Relaxed surfaces of MgHg2Te3 (Cc)

Miller indices refer to the conventional cell with roughly a = 8.1 Å, b = 13.9 Å, c = 8.1 Å, beta = 109.6°. A slab's termination, or an adsorbate's site, needn't be the most stable one. Unless it was free, the lattice is the bulk crystal's, which may come from another functional.

A (010) slab with C added as an adsorbate (CHg8Mg4Te12), relaxed in RPBE with the first 16 atoms held:
25
Lattice="8.2002 0 0 -2.7522 7.7427 0 0 0 26.2561" pbc="T T F"
Te 0.007 2.923 5.734
Te 2.698 6.726 5.701
Hg 7.895 0.201 6.536
Mg 2.413 4.081 6.602
Hg -1.286 3.786 8.134
Hg 1.413 7.675 8.074
Te 4.149 2.843 8.39
Te -1.334 6.718 8.444
Te 2.811 6.736 10.583
Te 0.021 2.83 10.667
Mg -2.692 7.711 10.791
Hg 2.772 3.823 10.858
Hg 1.396 7.694 12.898
Mg -1.315 3.84 12.965
Te -1.355 6.701 13.089
Te 4.187 2.865 13.173
Te 0.283 2.968 15.201
Te 2.746 6.714 15.415
Hg 0.002 0.116 15.502
Hg 3.385 4.08 16.117
Mg 3.514 0.27 16.979
C 3.975 2.349 17.234
Hg -1.005 4.416 17.17
Te -1.559 6.961 18.05
Te 5.515 2.335 18.54

A (010) slab with C added as an adsorbate (CHg8Mg4Te12), relaxed in RPBE with the first 16 atoms held:
25
Lattice="8.2002 0 0 -2.7522 7.7427 0 0 0 26.2561" pbc="T T F"
Te 0.007 2.923 5.734
Te 2.698 6.726 5.701
Hg 7.895 0.201 6.536
Mg 2.413 4.081 6.602
Hg -1.286 3.786 8.134
Hg 1.413 7.675 8.074
Te 4.149 2.843 8.39
Te -1.334 6.718 8.444
Te 2.811 6.736 10.583
Te 0.021 2.83 10.667
Mg -2.692 7.711 10.791
Hg 2.772 3.823 10.858
Hg 1.396 7.694 12.898
Mg -1.315 3.84 12.965
Te -1.355 6.701 13.089
Te 4.187 2.865 13.173
Te 0.742 3.067 15.016
C 2.978 3.119 15.089
Te 5.659 0.127 15.456
Hg 3.095 5.21 15.541
Hg 0.459 0.278 15.571
Mg 3.679 1.841 16.808
Te 1.596 0.065 18.108
Hg 6.271 5.185 18.287
Te 5.043 2.924 18.972
